Relaxed point defects in Rh8CaSc3Ga4 (Pm-3m)

Each is one defect in a periodic cell, named by the atoms that it adds and removes. Nearby atoms may have rearranged, and its site needn't be the most stable one. Unless it was free, the lattice is the bulk crystal's, which may come from another functional.

One Ga vacancy (Ca4Ga15Rh32Sc12), relaxed in r2SCAN:
63
Lattice="6.2248 -6.2248 -6.2248 6.2248 6.2248 -6.2248 6.2248 6.2248 6.2248" pbc="T T T"
Rh 7.819 -1.577 -7.81
Rh 10.855 -1.577 -7.81
Rh 7.819 1.577 -7.81
Rh 10.855 1.577 -7.81
Ga 6.227 -3.112 -6.225
Ca 6.225 0 -6.225
Ga 9.337 0 -6.225
Ga 6.227 3.112 -6.225
Ga 12.447 3.112 -6.225
Sc 15.562 3.123 -6.225
Sc 9.337 3.158 -6.225
Rh 14.018 4.658 -4.658
Rh 17.106 4.658 -4.658
Rh 7.79 -4.576 -4.576
Rh 7.819 -1.577 -4.64
Rh 10.855 -1.577 -4.64
Rh 7.819 1.577 -4.64
Rh 10.855 1.577 -4.64
Rh 7.79 4.576 -4.576
Rh 10.884 4.576 -4.576
Sc 9.337 6.225 -3.158
Sc 6.225 -3.112 -3.112
Ga 9.337 -3.086 -3.086
Sc 3.112 0 -3.067
Ga 6.222 0 -3.113
Sc 9.337 0 -3.102
Sc 6.225 3.112 -3.112
Ga 9.337 3.086 -3.086
Sc 12.45 3.112 -3.112
Ga 15.562 3.139 -3.139
Ga 6.227 6.225 -3.112
Ga 12.447 6.225 -3.112
Sc 15.562 6.225 -3.123
Rh 4.659 -1.649 -1.649
Rh 7.793 -1.566 -1.566
Rh 10.881 -1.566 -1.566
Rh 4.659 1.649 -1.649
Rh 7.793 1.566 -1.566
Rh 10.881 1.566 -1.566
Rh 14.015 1.649 -1.649
Rh 7.819 4.64 -1.577
Rh 10.855 4.64 -1.577
Rh 7.819 7.81 -1.577
Rh 10.855 7.81 -1.577
Ca 0.154 0 0
Ca 6.071 0 0
Ga 9.337 0 0
Sc 3.112 3.067 0
Ga 6.222 3.113 0
Sc 9.337 3.102 0
Ca 6.225 6.225 0
Ga 9.337 6.225 0
Rh 4.659 1.649 1.649
Rh 7.793 1.566 1.566
Rh 10.881 1.566 1.566
Rh 7.819 4.64 1.577
Rh 10.855 4.64 1.577
Rh 7.819 7.81 1.577
Rh 10.855 7.81 1.577
Sc 6.225 3.112 3.112
Ga 9.337 3.086 3.086
Ga 6.227 6.225 3.112
Rh 7.79 4.576 4.576
